Relaxed structures: P6/mmm TaB2(10-11) on Fm-3m Ni(110)

4 cells of TaB2(10-11) on 6 of Ni(110), with [1-210] along [1-1-1]; the film is strained by −0.1% and −2.5% in the plane and +0.8% along its normal. The learned potential PET-MAD placed the film on the substrate, for up to three pairs of terminations. DFT then relaxed up to 6 Å on each side of the interface, with the rest of the substrate held and the rest of the film rigid, and the same atoms of each slab alone.

The interface (48 B, 60 Ni and 24 Ta atoms), relaxed in r2SCAN+rVV10:
132
Lattice="4.9059 3.469 0 -4.9059 6.938 0 0 0 38.4" pbc="T T F"
Ni -1.226 1.735 7.32
Ni 1.226 1.734 7.32
Ni -3.679 5.204 7.32
Ni -1.226 5.203 7.32
Ni 1.227 5.204 7.32
Ni -1.226 8.672 7.32
Ni 0 0 8.547
Ni -2.453 3.469 8.547
Ni 0 3.469 8.547
Ni 2.453 3.469 8.547
Ni -2.453 6.938 8.547
Ni 0 6.938 8.547
Ni -1.226 1.735 9.773
Ni 1.226 1.734 9.773
Ni -3.679 5.204 9.773
Ni -1.226 5.203 9.773
Ni 1.227 5.204 9.773
Ni -1.226 8.672 9.773
Ni 0 0 11
Ni -2.453 3.469 11
Ni 0 3.469 11
Ni 2.453 3.469 11
Ni -2.453 6.938 11
Ni 0 6.938 11
Ni -1.226 1.735 12.226
Ni 1.226 1.734 12.226
Ni -3.679 5.204 12.226
Ni -1.226 5.203 12.226
Ni 1.227 5.204 12.226
Ni -1.226 8.672 12.226
Ni 2.45 3.471 13.44
Ni 4.896 3.467 13.433
Ni -2.464 6.928 13.45
Ni -0.002 6.927 13.44
Ni -0.007 3.479 13.456
Ni 2.449 6.941 13.468
Ni 1.203 1.738 14.65
Ni -1.24 8.647 14.648
Ni -1.244 5.21 14.695
Ni 1.227 5.203 14.68
Ni 3.669 5.213 14.689
Ni 1.215 8.656 14.68
Ni 2.435 3.447 15.888
Ni -0.04 3.508 15.937
Ni -2.495 6.934 15.914
Ni -0.001 6.916 15.899
Ni -0.033 10.362 15.856
Ni -2.46 3.487 15.967
Ni 1.094 1.698 17.031
Ni 1.249 5.198 17.12
Ni -1.236 8.598 17.064
Ni -3.683 5.231 17.173
Ni 3.638 5.181 17.155
Ni -1.289 5.283 17.205
Ni 4.764 3.459 18.24
Ni 2.321 3.17 18.255
Ni 0.093 6.971 18.29
Ni -0.019 3.655 18.351
Ni -2.586 7.071 18.421
Ni 2.497 6.817 18.51
B 2.457 1.741 19.843
B -1.302 4.34 19.903
B 1.135 6.088 19.898
B 4.834 3.48 20.134
Ta 1.314 8.472 20.306
Ta 0.118 2.317 20.378
Ta 2.564 4.14 20.401
Ta -1.108 6.695 20.448
B 0.263 4.729 20.479
B -3.371 7.346 20.499
B 2.706 6.477 20.591
B -0.958 9.066 20.63
B 0.905 3.829 22.021
B 3.363 5.567 22.074
B -2.773 6.436 22.053
B -0.311 8.159 22.071
Ta 2.302 1.846 22.404
Ta -1.374 4.446 22.391
Ta 1.093 6.192 22.407
Ta 4.749 3.591 22.465
B 0.012 2.498 22.748
B 1.24 8.572 22.734
B 2.454 4.233 22.755
B -1.216 6.829 22.778
B 3.119 3.291 24.145
B -0.554 5.892 24.146
B 1.899 7.627 24.136
B 0.674 1.565 24.15
Ta 0.824 3.942 24.509
Ta 3.285 5.671 24.514
Ta -2.85 6.535 24.52
Ta -0.397 8.273 24.516
B 2.219 1.972 24.853
B 4.672 3.706 24.853
B -1.46 4.573 24.853
B 0.993 6.308 24.853
B -0.816 3.662 26.248
B 1.637 5.396 26.248
B -2.042 7.998 26.248
B 0.411 9.732 26.248
Ta 0.568 1.704 26.596
Ta 3.021 3.439 26.596
Ta -0.658 6.04 26.596
Ta 1.794 7.775 26.596
B 0.729 4.079 26.944
B 3.182 5.813 26.944
B -2.95 6.68 26.944
B -0.497 8.415 26.944
B 1.389 3.145 28.334
B 3.842 4.88 28.334
B -2.29 5.747 28.334
B 0.163 7.481 28.334
Ta -0.903 3.786 28.675
Ta 1.549 5.52 28.675
Ta -2.13 8.122 28.675
Ta 0.323 9.856 28.675
B 0.501 1.801 29.018
B 2.954 3.535 29.018
B -0.725 6.137 29.018
B 1.728 7.871 29.018
B 1.134 0.907 30.714
B 3.587 2.641 30.714
Ta 1.302 3.271 30.666
Ta 3.755 5.005 30.666
B -0.092 5.243 30.714
Ta -2.377 5.872 30.666
B 2.361 6.978 30.714
Ta 0.076 7.607 30.666
B -0.946 3.848 31.084
B 1.507 5.582 31.084
B -2.172 8.184 31.084
B 0.28 9.919 31.084

The strained slab of P6/mmm TaB2(10-11) alone (48 B and 24 Ta atoms), relaxed in r2SCAN+rVV10:
72
Lattice="4.9059 3.469 0 -4.9059 6.938 0 0 0 25.6" pbc="T T F"
B 2.294 1.827 7.249
B 4.748 3.555 7.25
B -1.381 4.426 7.252
B 1.065 6.159 7.251
B 2.666 6.501 7.516
B -3.466 7.369 7.529
B 0.214 4.766 7.594
B -1.012 9.102 7.564
Ta 0.036 2.41 7.678
Ta 2.493 4.151 7.679
Ta -1.192 6.751 7.68
Ta 1.268 8.483 7.678
B 0.849 3.869 9.323
B 3.303 5.601 9.33
B -2.829 6.468 9.33
B -0.378 8.204 9.325
Ta 2.258 1.876 9.677
Ta 4.71 3.611 9.677
Ta -1.422 4.479 9.678
Ta 1.03 6.212 9.678
B -0.033 2.514 10
B 2.418 4.25 10.002
B -1.262 6.853 10.003
B 1.194 8.583 10
B 0.634 1.572 11.393
B 3.087 3.304 11.391
B -0.592 5.907 11.391
B 1.859 7.642 11.394
Ta 0.798 3.941 11.761
Ta 3.25 5.677 11.761
Ta -2.883 6.543 11.761
Ta -0.429 8.277 11.761
B 2.183 1.982 12.105
B 4.636 3.717 12.105
B -1.497 4.584 12.105
B 0.956 6.318 12.105
B -0.852 3.672 13.499
B 1.601 5.407 13.499
B -2.079 8.008 13.499
B 0.374 9.743 13.499
Ta 0.531 1.715 13.848
Ta 2.984 3.449 13.848
Ta -0.695 6.051 13.848
Ta 1.758 7.785 13.848
B 0.693 4.089 14.196
B 3.145 5.824 14.196
B -2.987 6.691 14.196
B -0.534 8.425 14.196
B 1.353 3.156 15.586
B 3.806 4.89 15.586
B -2.327 5.757 15.586
B 0.126 7.492 15.586
Ta -0.94 3.796 15.926
Ta 1.513 5.531 15.926
Ta -2.167 8.133 15.926
Ta 0.286 9.867 15.926
B 0.465 1.811 16.27
B 2.917 3.546 16.27
B -0.762 6.147 16.27
B 1.691 7.882 16.27
Ta 1.265 3.281 17.918
Ta 3.718 5.016 17.918
Ta -2.414 5.883 17.918
Ta 0.039 7.617 17.918
B 1.098 0.917 17.966
B 3.55 2.652 17.966
B -0.129 5.254 17.966
B 2.324 6.988 17.966
B -0.983 3.858 18.335
B 1.47 5.593 18.335
B -2.209 8.195 18.335
B 0.244 9.929 18.335
